Relaxed crystal structures

Zn2MnPd2O8 (C2/m), relaxed in r2SCAN+rVV10:
{"group": "C2/m", "cell": {"a": 9.582, "b": 5.911, "c": 5.016, "beta": 99.95}, "sites": [["Zn", "4i", 0.298, 0, 0.9252], ["Mn", "2a", 0, 0, 0], ["Pd", "4h", 0, 0.2503, 0.5], ["O", "4i", 0.1063, 0, 0.3527], ["O", "4i", 0.3874, 0, 0.6091], ["O", "8j", 0.1178, 0.2229, 0.8726]]}

ZnMn2O4 (I41/amd), relaxed in r2SCAN+rVV10:
{"group": "I4_1/amd", "origin": 2, "cell": {"a": 5.687, "c": 9.21}, "sites": [["Zn", "4a", 0, 0.75, 0.125], ["Mn", "8d", 0, 0, 0.5], ["O", "16h", 0, 0.4763, 0.2548]]}

Mn2O3 (Cmcm), relaxed in r2SCAN+rVV10:
{"group": "Cmcm", "cell": {"a": 2.821, "b": 9.398, "c": 6.985}, "sites": [["Mn", "4a", 0, 0, 0], ["Mn", "4c", 0, 0.2534, 0.25], ["O", "4c", 0, 0.9172, 0.25], ["O", "8f", 0, 0.6307, 0.4391]]}

Mn2O3 (Fdd2), relaxed in r2SCAN+rVV10:
{"group": "Fdd2", "cell": {"a": 13.124, "b": 9.736, "c": 3.053}, "sites": [["Mn", "16b", 0.0491, 0.1301, 0], ["O", "16b", 0.0795, 0.2728, 0.4079], ["O", "8a", 0, 0, 0.6027]]}

Mn2PdO4 (P21/c), relaxed in r2SCAN+rVV10:
{"group": "P2_1/c", "cell": {"a": 3.206, "b": 8.898, "c": 5.661, "beta": 115.34}, "sites": [["Pd", "2d", 0.5, 0, 0.5], ["Mn", "4e", 0.7917, 0.1446, 0.0358], ["O", "4e", -0.0567, 0.9408, 0.1766], ["O", "4e", 0.5592, 0.1862, 0.3015]]}

Mn2O3 (C2/c), relaxed in r2SCAN+rVV10:
{"group": "I2/a", "cell": {"a": 7.16, "b": 5.333, "c": 5.354, "beta": 98.93}, "sites": [["Mn", "8f", 0.3443, 0.9947, 0.298], ["O", "8f", 0.4048, 0.8688, 0.6483], ["O", "4e", 0.25, 0.338, 0.5]]}

Mn2O3 (C2/c), relaxed in r2SCAN+rVV10:
{"group": "I2/a", "cell": {"a": 6.967, "b": 4.984, "c": 5.824, "beta": 93.73}, "sites": [["Mn", "8f", 0.3428, 0.0044, 0.2962], ["O", "8f", 0.4053, 0.8392, 0.6753], ["O", "4e", 0.25, 0.2804, 0.5]]}

Mn2O3 (Pbcn), relaxed in r2SCAN+rVV10:
{"group": "Pbcn", "cell": {"a": 6.909, "b": 5.141, "c": 5.661}, "sites": [["Mn", "8d", 0.093, 0.7521, 0.0246], ["O", "8d", 0.8423, 0.6026, 0.0497], ["O", "4c", 0, 0.0156, 0.25]]}

Mn2O3 (Pbcn), relaxed in r2SCAN+rVV10:
{"group": "Pbcn", "cell": {"a": 7.041, "b": 5.381, "c": 5.156}, "sites": [["Mn", "8d", 0.1073, 0.75, 0.0229], ["O", "8d", 0.8485, 0.6351, 0.1157], ["O", "4c", 0, 0.0786, 0.25]]}

Mn2O3 (Iba2), relaxed in r2SCAN+rVV10:
{"group": "Iba2", "cell": {"a": 6.906, "b": 5.202, "c": 5.725}, "sites": [["Mn", "8c", 0.0942, 0.7502, 0], ["O", "8c", 0.8412, 0.6047, 0.9591], ["O", "4a", 0, 0, 0.2068]]}

Mn2O3 (Iba2), relaxed in r2SCAN+U:
{"group": "Iba2", "cell": {"a": 6.948, "b": 5.268, "c": 5.775}, "sites": [["Mn", "8c", 0.0929, 0.749, 0], ["O", "8c", 0.8413, 0.6061, 0.9603], ["O", "4a", 0, 0, 0.2053]]}
